Relaxed structures: Pm-3m TmTl(100) on Fm-3m LiCl(100)

1 cell of TmTl(100) on 1 of LiCl(100), with [001] along [011]; the film is strained by −3.1% and −3.1% in the plane and +6.6% along its normal. The learned potential PET-MAD placed the film on the substrate, for up to three pairs of terminations. DFT then relaxed up to 6 Å on each side of the interface, with the rest of the substrate held and the rest of the film rigid, and the same atoms of each slab alone.

The interface (8 Cl, 8 Li, 4 Tl and 4 Tm atoms), relaxed in r2SCAN+rVV10:
24
Lattice="3.5939 0 0 0 3.5939 0 0 0 48" pbc="T T F"
Cl 0.003 3.591 6.619
Li 1.8 1.8 6.795
Li 0.009 0.006 9.16
Cl 1.797 1.794 9.226
Cl 0 0 11.744
Li 1.797 1.797 11.744
Li 0 0 14.286
Cl 1.797 1.797 14.286
Cl 0 0 16.827
Li 1.797 1.797 16.827
Li 0 0 19.368
Cl 1.797 1.797 19.368
Cl 0.005 0.005 21.934
Li 1.801 1.803 21.908
Cl 1.806 1.809 24.499
Li 0.01 0.013 24.671
Tm 1.811 1.815 27.239
Tl 0.017 0.022 29.2
Tm 1.815 1.82 31.149
Tl 0.019 0.024 33.145
Tm 1.816 1.821 35.121
Tl 0.024 0.028 37.177
Tm 1.817 1.821 39.173
Tl 0.02 0.021 41.059

The strained slab of Pm-3m TmTl(100) alone (4 Tl and 4 Tm atoms), relaxed in r2SCAN+rVV10:
8
Lattice="3.5939 0 0 0 3.5939 0 0 0 28" pbc="T T F"
Tm 1.828 1.833 7.207
Tl 0.032 0.037 9.147
Tm 1.828 1.833 11.13
Tl 0.03 0.035 13.122
Tm 1.827 1.832 15.098
Tl 0.035 0.039 17.155
Tm 1.828 1.832 19.15
Tl 0.031 0.032 21.036

The interface (8 Cl, 8 Li, 4 Tl and 4 Tm atoms), relaxed in r2SCAN+rVV10:
24
Lattice="3.5939 0 0 0 3.5939 0 0 0 50.4" pbc="T T F"
Cl 0.003 3.591 7.629
Li 1.8 1.8 7.805
Li 0.009 0.006 10.17
Cl 1.797 1.794 10.235
Cl 0 0 12.754
Li 1.797 1.797 12.754
Li 0 0 15.295
Cl 1.797 1.797 15.295
Cl 0 0 17.837
Li 1.797 1.797 17.837
Li 0 0 20.378
Cl 1.797 1.797 20.378
Cl 0 0 22.924
Li 1.797 1.797 22.936
Li 0.001 0 25.391
Cl 1.798 1.797 25.488
Tl 1.817 1.795 28.821
Tm 0.02 3.592 30.652
Tl 1.817 1.795 32.563
Tm 0.02 3.592 34.528
Tl 1.817 1.795 36.504
Tm 0.022 0 38.567
Tl 1.818 1.795 40.694
Tm 0.018 3.587 42.631

The strained slab of Pm-3m TmTl(100) alone (4 Tl and 4 Tm atoms), relaxed in r2SCAN+rVV10:
8
Lattice="3.5939 0 0 0 3.5939 0 0 0 28" pbc="T T F"
Tl 1.814 1.786 7.221
Tm 0.017 3.583 9.058
Tl 1.815 1.787 10.967
Tm 0.017 3.582 12.929
Tl 1.814 1.785 14.906
Tm 0.019 3.583 16.968
Tl 1.814 1.785 19.095
Tm 0.015 3.577 21.032
